Relaxed point defects in GeS2 (P21/m)

Each is one defect in a periodic cell, named by the atoms that it adds and removes. Nearby atoms may have rearranged, and its site needn't be the most stable one. Unless it was free, the lattice is the bulk crystal's, which may come from another functional.

One Ge vacancy (Ge77S156, charge -1, atomic moments summing to 0.7 μB), loosely relaxed in r2SCAN+rVV10:
233
Lattice="0 -10.3915 0 -17.4145 0 -0.062 -0.9773 0 -28.6583" pbc="T T T"
Ge -8.222 -7.798 -28.56
Ge -8.222 -0.85 -28.566
Ge -2.412 -7.79 -28.506
Ge -8.233 -4.325 -28.547
Ge -2.414 -4.326 -28.507
Ge -2.412 -0.864 -28.508
Ge -5.323 -9.522 -28.409
Ge -5.326 -6.061 -28.398
Ge -5.327 -2.591 -28.4
S -14.973 -9.523 -27.491
S -12.164 -7.777 -27.463
S -14.952 -6.04 -27.523
S -12.15 -4.327 -27.503
S -14.939 -2.601 -27.547
S -12.166 -0.867 -27.471
S -17.827 -7.785 -27.324
S -9.305 -6.057 -27.267
S -17.821 -4.324 -27.33
S -9.304 -2.591 -27.273
S -17.826 -0.875 -27.328
S -9.244 -9.522 -27.249
S -3.336 -9.523 -27.088
S -6.334 -7.788 -27.059
S -3.341 -6.053 -27.084
S -6.352 -4.328 -27.057
S -3.346 -2.599 -27.086
S -6.337 -0.868 -27.062
S -11.327 -9.479 -24.733
S -11.849 -2.622 -24.395
S -15.54 -2.68 -24.296
S -11.857 -6.032 -24.235
S -8.009 -9.565 -24.056
S -8.272 -6.127 -24.072
S -8.332 -2.627 -24.083
S -15.288 -6.233 -24.035
S -4.643 -9.564 -23.88
S -1.124 -9.606 -23.873
S -1.354 -6.163 -23.921
S -4.848 -6.113 -23.918
S -1.473 -2.666 -23.947
S -4.923 -2.621 -23.921
S -14.806 -9.75 -23.64
Ge -10.053 -9.576 -23.063
Ge -13.663 -2.428 -23.071
Ge -10.214 -2.619 -22.855
Ge -10.134 -6.075 -22.827
Ge -13.482 -5.952 -22.684
Ge -17.078 -2.705 -22.675
Ge -16.99 -6.19 -22.602
Ge -6.627 -6.103 -22.551
Ge -6.696 -2.624 -22.556
Ge -16.789 -9.665 -22.535
Ge -6.449 -9.569 -22.522
Ge -2.907 -9.573 -22.494
Ge -3.097 -6.112 -22.518
Ge -3.179 -2.639 -22.517
S -13.681 -0.307 -22.238
S -10.281 -7.871 -21.483
S -13.61 -4.008 -21.511
S -10.302 -0.853 -21.508
S -10.184 -4.346 -21.413
S -13.177 -7.525 -21.204
S -17.041 -4.427 -21.239
S -16.906 -1.044 -21.174
S -16.819 -7.888 -21.142
S -6.617 -7.82 -21.116
S -2.999 -7.831 -21.086
S -6.69 -4.364 -21.147
S -3.154 -4.376 -21.106
S -6.629 -0.913 -21.111
S -3.043 -0.919 -21.086
S -15.27 -9.524 -18.559
S -11.807 -9.449 -18.555
S -15.27 -6.033 -18.555
S -4.84 -9.558 -18.502
S -1.347 -9.565 -18.491
S -8.333 -9.521 -18.538
S -8.329 -6.056 -18.532
S -4.839 -6.094 -18.498
S -1.347 -6.09 -18.485
S -11.802 -5.956 -18.543
S -15.268 -2.59 -18.535
S -8.325 -2.597 -18.531
S -4.834 -2.634 -18.498
S -1.343 -2.639 -18.477
S -11.797 -2.525 -18.537
Ge -15.291 -7.777 -17.159
Ge -11.817 -7.708 -17.151
Ge -8.339 -7.789 -17.122
Ge -4.85 -7.826 -17.089
Ge -1.362 -7.827 -17.081
Ge -4.83 -4.363 -17.083
Ge -1.343 -4.365 -17.062
Ge -15.27 -4.318 -17.121
Ge -11.787 -4.254 -17.109
Ge -8.319 -4.325 -17.114
Ge -15.285 -0.853 -17.132
Ge -8.329 -0.86 -17.123
Ge -4.843 -0.898 -17.09
Ge -1.356 -0.9 -17.073
Ge -11.805 -0.788 -17.137
S -17.03 -7.805 -15.74
S -6.606 -7.809 -15.694
S -3.109 -7.829 -15.673
S -13.558 -7.746 -15.739
S -10.087 -7.749 -15.722
S -3.095 -4.365 -15.661
S -17.017 -4.341 -15.711
S -13.534 -4.28 -15.701
S -10.049 -4.273 -15.691
S -6.584 -4.344 -15.69
S -17.03 -0.873 -15.721
S -6.597 -0.88 -15.695
S -3.106 -0.899 -15.67
S -13.544 -0.813 -15.721
S -10.071 -0.815 -15.715
S -15.299 -9.521 -13.037
S -11.814 -9.518 -13.024
S -8.331 -9.523 -13.009
S -4.85 -9.526 -12.994
S -1.367 -9.526 -12.982
S -15.296 -6.058 -13.036
S -11.812 -6.055 -13.024
S -8.329 -6.059 -13.009
S -4.849 -6.063 -12.993
S -1.365 -6.062 -12.982
S -15.297 -2.594 -13.036
S -11.811 -2.591 -13.023
S -8.328 -2.595 -13.007
S -4.847 -2.598 -12.993
S -1.365 -2.598 -12.982
Ge -17.042 -9.524 -11.631
Ge -13.561 -9.522 -11.624
Ge -10.078 -9.523 -11.607
Ge -6.596 -9.524 -11.591
Ge -3.112 -9.525 -11.578
Ge -17.041 -6.06 -11.631
Ge -13.558 -6.058 -11.622
Ge -10.076 -6.059 -11.607
Ge -6.595 -6.061 -11.591
Ge -3.111 -6.061 -11.578
Ge -17.04 -2.595 -11.63
Ge -13.558 -2.594 -11.622
Ge -10.075 -2.595 -11.607
Ge -6.593 -2.596 -11.59
Ge -3.11 -2.597 -11.578
S -17.049 -7.792 -10.214
S -13.568 -7.79 -10.207
S -10.084 -7.79 -10.191
S -6.602 -7.792 -10.174
S -3.119 -7.793 -10.161
S -17.048 -4.328 -10.215
S -13.567 -4.326 -10.206
S -10.083 -4.327 -10.191
S -6.601 -4.329 -10.174
S -3.118 -4.329 -10.162
S -17.049 -0.863 -10.214
S -13.568 -0.861 -10.207
S -10.084 -0.862 -10.191
S -6.601 -0.864 -10.173
S -3.119 -0.865 -10.161
S -15.328 -9.519 -7.507
S -11.84 -9.524 -7.545
S -8.348 -9.522 -7.47
S -1.39 -9.519 -7.453
S -15.328 -6.055 -7.507
S -11.84 -6.061 -7.545
S -8.349 -6.058 -7.47
S -1.391 -6.055 -7.454
S -15.328 -2.591 -7.507
S -11.84 -2.596 -7.546
S -8.348 -2.595 -7.469
S -1.391 -2.591 -7.454
S -4.878 -9.52 -7.446
S -4.878 -6.057 -7.447
S -4.878 -2.592 -7.447
Ge -15.324 -7.787 -6.089
Ge -11.845 -7.793 -6.128
Ge -8.362 -7.79 -6.052
Ge -15.324 -4.323 -6.089
Ge -11.844 -4.328 -6.129
Ge -8.362 -4.326 -6.051
Ge -15.324 -0.859 -6.088
Ge -11.845 -0.865 -6.129
Ge -8.362 -0.862 -6.052
Ge -4.88 -7.789 -6.029
Ge -1.39 -7.787 -6.035
Ge -4.88 -4.325 -6.03
Ge -1.391 -4.322 -6.037
Ge -4.88 -0.861 -6.029
Ge -1.39 -0.859 -6.035
S -17.067 -7.788 -4.68
S -13.57 -7.791 -4.7
S -10.134 -7.791 -4.686
S -17.068 -4.324 -4.682
S -13.57 -4.327 -4.702
S -10.135 -4.327 -4.686
S -17.067 -0.86 -4.68
S -13.569 -0.863 -4.7
S -10.134 -0.864 -4.686
S -6.631 -7.79 -4.626
S -3.132 -7.788 -4.626
S -6.63 -4.326 -4.626
S -3.133 -4.325 -4.628
S -6.631 -0.862 -4.627
S -3.132 -0.861 -4.627
S -12.019 -2.591 -1.655
S -12.029 -9.514 -1.615
S -15.035 -7.789 -1.554
S -12.028 -6.06 -1.645
S -15.045 -4.325 -1.577
S -15.037 -0.855 -1.563
S -9.085 -7.803 -1.432
S -9.062 -4.325 -1.448
S -9.086 -0.841 -1.435
S -0.532 -9.52 -1.303
S -0.539 -6.056 -1.304
S -0.542 -2.596 -1.309
S -6.183 -9.518 -1.247
S -6.213 -6.059 -1.215
S -6.211 -2.591 -1.218
S -3.389 -7.787 -1.145
S -3.402 -4.326 -1.143
S -3.389 -0.862 -1.148
Ge -13.045 -7.79 -0.256
Ge -13.033 -4.326 -0.309
Ge -13.038 -0.857 -0.278
Ge -10.144 -6.059 -0.154
Ge -10.144 -2.589 -0.156
Ge -15.951 -9.522 -0.113
Ge -10.147 -9.518 -0.101
Ge -15.951 -6.056 -0.124
Ge -15.952 -2.595 -0.133

One interstitial Ge atom (Ge79S156, charge +2), loosely relaxed in r2SCAN+rVV10:
235
Lattice="0 -10.3915 0 -17.4145 0 -0.062 -0.9773 0 -28.6583" pbc="T T T"
Ge -8.376 -0.868 -28.68
Ge -2.338 -0.868 -28.6
Ge -8.221 -7.791 -28.513
Ge -8.219 -4.336 -28.514
Ge -5.276 -9.489 -28.365
Ge -5.302 -6.061 -28.423
Ge -5.279 -2.632 -28.345
S -14.953 -9.521 -27.576
S -14.936 -6.063 -27.579
S -14.95 -2.606 -27.574
S -12.138 -7.8 -27.485
S -12.137 -4.329 -27.48
S -12.146 -0.867 -27.507
S -17.803 -7.769 -27.449
S -17.802 -4.353 -27.448
S -17.793 -0.864 -27.405
S -9.281 -9.564 -27.264
S -9.285 -2.56 -27.264
S -9.296 -6.064 -27.227
S -3.287 -6.066 -27.191
S -3.242 -9.456 -27.113
S -3.235 -2.677 -27.111
S -6.315 -7.791 -27.032
S -6.317 -4.347 -27.026
S -6.161 -0.88 -26.836
Ge -4.205 -0.866 -25.471
S -15.316 -9.525 -24.105
S -11.83 -9.526 -24.095
S -15.285 -6.061 -24.098
S -11.784 -6.062 -24.087
S -15.316 -2.595 -24.105
S -11.828 -2.596 -24.096
S -8.348 -9.531 -24.01
S -1.385 -9.519 -24.023
S -8.279 -6.064 -24.002
S -4.839 -6.065 -23.972
S -1.353 -6.063 -24.03
S -8.345 -2.597 -24.01
S -1.385 -2.609 -24.021
S -4.894 -9.395 -23.915
S -4.892 -2.735 -23.91
Ge -17.023 -9.525 -22.672
Ge -13.576 -9.523 -22.683
Ge -17.014 -6.062 -22.679
Ge -13.542 -6.06 -22.684
Ge -17.022 -2.599 -22.671
Ge -13.575 -2.597 -22.684
Ge -10.139 -9.526 -22.635
Ge -10.075 -6.063 -22.643
Ge -6.589 -6.064 -22.556
Ge -3.065 -6.064 -22.596
Ge -10.137 -2.6 -22.636
Ge -6.72 -9.519 -22.51
Ge -3.04 -9.502 -22.541
Ge -6.719 -2.61 -22.508
Ge -3.04 -2.627 -22.538
S -17.046 -7.795 -21.265
S -13.564 -7.792 -21.271
S -17.044 -4.329 -21.264
S -13.563 -4.327 -21.272
S -17.073 -0.866 -21.264
S -13.588 -0.864 -21.273
S -10.091 -7.795 -21.228
S -3.105 -7.781 -21.151
S -10.09 -4.332 -21.228
S -10.117 -0.868 -21.225
S -3.156 -0.868 -21.176
S -6.591 -7.791 -21.124
S -6.591 -4.339 -21.122
S -3.102 -4.349 -21.15
S -6.603 -0.868 -21.131
S -15.283 -9.525 -18.56
S -15.281 -6.061 -18.561
S -15.283 -2.596 -18.56
S -11.801 -9.526 -18.544
S -8.321 -9.527 -18.524
S -4.833 -9.529 -18.51
S -1.35 -9.527 -18.505
S -11.8 -6.061 -18.545
S -8.321 -6.062 -18.526
S -4.832 -6.063 -18.513
S -1.347 -6.062 -18.507
S -11.801 -2.597 -18.544
S -8.321 -2.597 -18.524
S -4.833 -2.596 -18.511
S -1.35 -2.596 -18.506
Ge -15.285 -7.793 -17.141
Ge -11.805 -7.793 -17.125
Ge -8.324 -7.794 -17.106
Ge -4.838 -7.795 -17.091
Ge -1.353 -7.794 -17.086
Ge -15.285 -4.329 -17.141
Ge -11.805 -4.33 -17.125
Ge -8.324 -4.331 -17.106
Ge -4.838 -4.331 -17.092
Ge -1.353 -4.33 -17.087
Ge -15.284 -0.865 -17.139
Ge -11.804 -0.865 -17.124
Ge -8.322 -0.867 -17.103
Ge -4.836 -0.867 -17.086
Ge -1.352 -0.866 -17.083
S -17.031 -7.793 -15.738
S -13.551 -7.793 -15.725
S -10.069 -7.794 -15.708
S -6.584 -7.794 -15.694
S -3.099 -7.794 -15.684
S -17.032 -4.33 -15.738
S -13.551 -4.33 -15.725
S -10.069 -4.33 -15.709
S -6.584 -4.331 -15.695
S -3.099 -4.33 -15.685
S -17.03 -0.866 -15.736
S -13.55 -0.866 -15.724
S -10.069 -0.866 -15.706
S -6.584 -0.867 -15.691
S -3.097 -0.866 -15.679
S -15.297 -9.526 -13.047
S -11.811 -9.526 -13.035
S -8.326 -9.526 -13.017
S -4.846 -9.526 -12.999
S -1.366 -9.526 -12.99
S -15.298 -6.062 -13.047
S -11.811 -6.062 -13.036
S -8.326 -6.062 -13.017
S -4.845 -6.062 -12.999
S -1.366 -6.062 -12.99
S -15.297 -2.598 -13.047
S -11.811 -2.598 -13.035
S -8.326 -2.598 -13.016
S -4.846 -2.598 -12.999
S -1.366 -2.598 -12.99
Ge -17.041 -9.526 -11.641
Ge -13.559 -9.526 -11.634
Ge -10.076 -9.525 -11.617
Ge -6.592 -9.525 -11.597
Ge -3.109 -9.526 -11.584
Ge -17.041 -6.062 -11.641
Ge -13.559 -6.062 -11.634
Ge -10.076 -6.062 -11.618
Ge -6.592 -6.062 -11.597
Ge -3.109 -6.062 -11.583
Ge -17.041 -2.598 -11.641
Ge -13.559 -2.598 -11.633
Ge -10.076 -2.598 -11.617
Ge -6.592 -2.598 -11.597
Ge -3.109 -2.598 -11.583
S -17.046 -7.794 -10.223
S -13.565 -7.794 -10.217
S -10.08 -7.793 -10.199
S -6.598 -7.794 -10.179
S -3.114 -7.794 -10.165
S -17.046 -4.33 -10.224
S -13.565 -4.33 -10.217
S -10.08 -4.33 -10.2
S -6.597 -4.33 -10.179
S -3.114 -4.33 -10.165
S -17.046 -0.866 -10.223
S -13.566 -0.866 -10.216
S -10.08 -0.866 -10.199
S -6.598 -0.866 -10.179
S -3.114 -0.866 -10.166
S -11.827 -9.523 -7.574
S -11.82 -6.061 -7.57
S -11.827 -2.6 -7.575
S -15.321 -9.526 -7.541
S -8.335 -9.522 -7.482
S -1.388 -9.53 -7.47
S -15.316 -6.062 -7.541
S -8.331 -6.061 -7.476
S -4.865 -6.062 -7.452
S -1.383 -6.062 -7.477
S -15.322 -2.598 -7.541
S -8.334 -2.6 -7.482
S -1.388 -2.596 -7.469
S -4.868 -9.528 -7.449
S -4.868 -2.596 -7.448
Ge -11.828 -7.794 -6.16
Ge -11.828 -4.329 -6.16
Ge -11.841 -0.866 -6.168
Ge -15.315 -7.794 -6.13
Ge -8.344 -7.794 -6.065
Ge -1.383 -7.793 -6.066
Ge -15.316 -4.33 -6.129
Ge -8.344 -4.329 -6.064
Ge -1.383 -4.332 -6.063
Ge -15.324 -0.866 -6.129
Ge -8.349 -0.865 -6.074
Ge -1.388 -0.867 -6.053
Ge -4.869 -7.793 -6.04
Ge -4.868 -4.33 -6.039
Ge -4.873 -0.866 -6.034
S -17.053 -7.795 -4.713
S -13.559 -7.794 -4.738
S -10.123 -7.794 -4.704
S -17.053 -4.33 -4.711
S -13.559 -4.33 -4.738
S -10.123 -4.328 -4.704
S -17.057 -0.866 -4.705
S -13.566 -0.866 -4.74
S -10.134 -0.865 -4.72
S -6.617 -7.794 -4.628
S -3.114 -7.793 -4.643
S -6.617 -4.329 -4.628
S -3.115 -4.331 -4.641
S -6.629 -0.866 -4.631
S -3.123 -0.866 -4.629
S -12.01 -9.519 -1.669
S -15.007 -7.792 -1.651
S -11.984 -6.061 -1.658
S -15.005 -4.334 -1.651
S -12.013 -2.609 -1.667
S -15.018 -0.867 -1.636
S -0.534 -6.061 -1.471
S -9.114 -0.865 -1.514
S -0.537 -9.54 -1.406
S -9.036 -7.801 -1.426
S -9.035 -4.325 -1.425
S -0.533 -2.585 -1.403
S -3.437 -7.821 -1.191
S -6.209 -6.065 -1.188
S -3.444 -4.301 -1.183
S -6.177 -9.569 -1.144
S -6.173 -2.558 -1.139
S -3.398 -0.872 -1.074
Ge -13.025 -7.792 -0.32
Ge -13.024 -4.335 -0.319
Ge -13.036 -0.867 -0.323
Ge -15.927 -9.516 -0.224
Ge -10.164 -9.509 -0.165
Ge -15.908 -6.062 -0.238
Ge -15.926 -2.61 -0.22
Ge -10.165 -2.619 -0.164
Ge -10.13 -6.063 -0.147
Ge -1.385 -7.74 -0.026
Ge -1.388 -4.383 -0.021

Ge in place of one S atom (Ge79S155, charge -2), relaxed in r2SCAN+rVV10:
234
Lattice="0 -10.3915 0 -17.4145 0 -0.062 -0.9773 0 -28.6583" pbc="T T T"
Ge -2.42 -4.333 -28.554
Ge -8.241 -7.793 -28.529
Ge -2.38 -7.774 -28.502
Ge -8.245 -4.315 -28.501
Ge -2.388 -0.881 -28.508
Ge -8.245 -0.843 -28.521
Ge -5.317 -9.52 -28.387
Ge -5.334 -6.055 -28.371
Ge -5.332 -2.593 -28.376
S -15.002 -6.036 -27.572
S -15.018 -2.611 -27.593
Ge -14.864 -9.572 -27.528
S -12.192 -4.31 -27.458
S -12.094 -0.809 -27.46
S -12.064 -7.805 -27.448
S -17.832 -7.686 -27.367
S -17.835 -4.332 -27.418
S -17.834 -0.987 -27.377
S -9.308 -9.513 -27.27
S -9.302 -6.028 -27.227
S -9.306 -2.594 -27.222
S -3.314 -9.522 -27.088
S -3.351 -6.059 -27.09
S -3.36 -2.586 -27.091
S -6.35 -7.794 -27.033
S -6.357 -4.327 -27.016
S -6.348 -0.854 -27.033
S -15.28 -9.527 -24.111
S -11.774 -9.526 -24.115
S -1.336 -9.526 -24.057
S -15.274 -6.062 -24.118
S -11.77 -6.064 -24.115
S -1.337 -6.063 -24.055
S -15.272 -2.601 -24.121
S -11.768 -2.596 -24.116
S -1.336 -2.598 -24.055
S -8.268 -9.526 -24.041
S -4.837 -9.526 -24.023
S -8.261 -6.062 -24.033
S -4.831 -6.061 -24.016
S -8.26 -2.599 -24.032
S -4.83 -2.599 -24.015
Ge -17.02 -9.526 -22.696
Ge -13.523 -9.527 -22.717
Ge -10.047 -9.526 -22.687
Ge -17.013 -6.063 -22.706
Ge -13.526 -6.062 -22.721
Ge -10.044 -6.062 -22.685
Ge -17.011 -2.599 -22.708
Ge -13.525 -2.599 -22.722
Ge -10.044 -2.597 -22.686
Ge -6.56 -9.526 -22.597
Ge -3.076 -9.526 -22.648
Ge -6.553 -6.062 -22.59
Ge -3.07 -6.06 -22.64
Ge -6.552 -2.599 -22.589
Ge -3.069 -2.599 -22.64
S -17.014 -7.791 -21.277
S -13.53 -7.794 -21.296
S -10.058 -7.794 -21.263
S -17.007 -4.33 -21.284
S -13.525 -4.33 -21.298
S -10.056 -4.33 -21.263
S -17.012 -0.872 -21.279
S -13.53 -0.868 -21.297
S -10.058 -0.865 -21.263
S -6.564 -7.797 -21.172
S -3.075 -7.796 -21.222
S -6.561 -4.33 -21.167
S -3.071 -4.33 -21.215
S -6.563 -0.864 -21.172
S -3.073 -0.863 -21.221
S -15.279 -9.526 -18.566
S -11.795 -9.526 -18.553
S -15.279 -6.062 -18.566
S -11.795 -6.062 -18.553
S -15.278 -2.598 -18.566
S -11.795 -2.598 -18.553
S -8.312 -9.526 -18.531
S -4.828 -9.526 -18.516
S -1.347 -9.526 -18.51
S -8.312 -6.062 -18.532
S -4.828 -6.062 -18.518
S -1.347 -6.062 -18.511
S -8.312 -2.598 -18.531
S -4.827 -2.598 -18.517
S -1.347 -2.598 -18.511
Ge -15.284 -7.794 -17.151
Ge -15.284 -4.33 -17.151
Ge -15.284 -0.866 -17.151
Ge -11.801 -7.794 -17.137
Ge -8.318 -7.793 -17.117
Ge -4.835 -7.793 -17.103
Ge -1.353 -7.793 -17.096
Ge -11.801 -4.33 -17.137
Ge -8.318 -4.33 -17.117
Ge -4.835 -4.33 -17.103
Ge -1.353 -4.33 -17.096
Ge -11.801 -0.866 -17.137
Ge -8.318 -0.866 -17.117
Ge -4.835 -0.866 -17.103
Ge -1.353 -0.866 -17.096
S -17.028 -7.794 -15.742
S -13.548 -7.794 -15.732
S -10.068 -7.794 -15.713
S -6.582 -7.794 -15.696
S -3.096 -7.794 -15.686
S -17.028 -4.33 -15.742
S -13.548 -4.33 -15.731
S -10.068 -4.33 -15.714
S -6.582 -4.33 -15.697
S -3.097 -4.33 -15.686
S -17.028 -0.866 -15.742
S -13.548 -0.866 -15.731
S -10.068 -0.866 -15.714
S -6.582 -0.866 -15.696
S -3.096 -0.866 -15.686
S -15.295 -9.526 -13.027
S -11.812 -9.526 -13.018
S -8.328 -9.526 -13.005
S -4.844 -9.526 -12.988
S -1.362 -9.526 -12.972
S -15.295 -6.062 -13.028
S -11.812 -6.062 -13.019
S -8.328 -6.062 -13.006
S -4.845 -6.062 -12.989
S -1.361 -6.062 -12.975
S -15.295 -2.598 -13.028
S -11.812 -2.598 -13.019
S -8.328 -2.598 -13.006
S -4.844 -2.598 -12.989
S -1.361 -2.598 -12.974
Ge -17.038 -9.526 -11.617
Ge -13.557 -9.526 -11.61
Ge -10.075 -9.526 -11.599
Ge -6.592 -9.526 -11.584
Ge -3.108 -9.526 -11.566
Ge -17.038 -6.062 -11.618
Ge -13.557 -6.062 -11.61
Ge -10.075 -6.062 -11.599
Ge -6.593 -6.062 -11.585
Ge -3.108 -6.062 -11.569
Ge -17.038 -2.598 -11.618
Ge -13.557 -2.598 -11.61
Ge -10.075 -2.598 -11.599
Ge -6.593 -2.598 -11.585
Ge -3.108 -2.598 -11.569
S -17.045 -7.794 -10.203
S -13.565 -7.794 -10.196
S -10.08 -7.793 -10.185
S -6.598 -7.793 -10.169
S -3.115 -7.793 -10.153
S -17.045 -4.33 -10.204
S -13.565 -4.33 -10.196
S -10.08 -4.33 -10.185
S -6.598 -4.33 -10.17
S -3.114 -4.33 -10.155
S -17.045 -0.867 -10.202
S -13.565 -0.866 -10.196
S -10.08 -0.867 -10.185
S -6.598 -0.867 -10.169
S -3.115 -0.867 -10.153
S -15.321 -9.526 -7.466
S -11.822 -9.526 -7.549
S -8.33 -9.525 -7.469
S -1.389 -9.523 -7.451
S -15.32 -6.062 -7.471
S -11.827 -6.06 -7.536
S -8.332 -6.058 -7.469
S -15.32 -2.598 -7.47
S -11.827 -2.603 -7.536
S -8.333 -2.601 -7.468
S -4.867 -9.525 -7.437
S -4.865 -6.061 -7.435
S -1.383 -6.057 -7.439
S -4.866 -2.599 -7.436
S -1.384 -2.601 -7.442
Ge -11.827 -7.799 -6.121
Ge -11.838 -4.332 -6.11
Ge -11.827 -0.863 -6.123
Ge -15.316 -7.792 -6.044
Ge -8.344 -7.792 -6.047
Ge -4.869 -7.793 -6.013
Ge -1.38 -7.795 -6.022
Ge -15.318 -4.33 -6.047
Ge -8.349 -4.33 -6.043
Ge -4.87 -4.33 -6.012
Ge -1.377 -4.328 -6.013
Ge -15.32 -0.868 -6.044
Ge -8.345 -0.867 -6.047
Ge -4.87 -0.865 -6.014
Ge -1.383 -0.863 -6.027
S -17.073 -7.79 -4.654
S -13.541 -7.794 -4.686
S -10.11 -7.798 -4.685
S -13.554 -4.331 -4.673
S -10.117 -4.331 -4.678
S -17.078 -0.868 -4.657
S -13.542 -0.866 -4.689
S -10.111 -0.863 -4.684
S -6.619 -7.793 -4.615
S -3.125 -7.794 -4.614
S -17.065 -4.329 -4.647
S -6.622 -4.33 -4.614
S -3.125 -4.328 -4.611
S -6.62 -0.866 -4.616
S -3.126 -0.865 -4.616
S -11.87 -9.508 -1.888
S -15.123 -7.646 -1.854
S -15.157 -1.028 -1.882
S -12.026 -6.046 -1.624
S -15.067 -4.337 -1.62
S -12.025 -2.611 -1.646
S -9.054 -7.766 -1.425
S -0.607 -6.057 -1.358
S -9.111 -4.31 -1.383
S -0.617 -2.612 -1.36
S -9.062 -0.869 -1.419
S -0.578 -9.528 -1.346
S -6.206 -9.517 -1.198
S -6.223 -6.053 -1.175
S -6.224 -2.592 -1.173
S -3.404 -7.798 -1.114
S -3.441 -4.33 -1.13
S -3.407 -0.849 -1.123
Ge -13.133 -0.838 -0.624
Ge -15.87 -9.54 -0.509
Ge -13.118 -7.816 -0.544
Ge -10.197 -9.51 -0.173
Ge -15.979 -6.07 -0.195
Ge -13.125 -4.328 -0.222
Ge -15.989 -2.604 -0.204
Ge -10.167 -6.075 -0.085
Ge -10.176 -2.555 -0.083
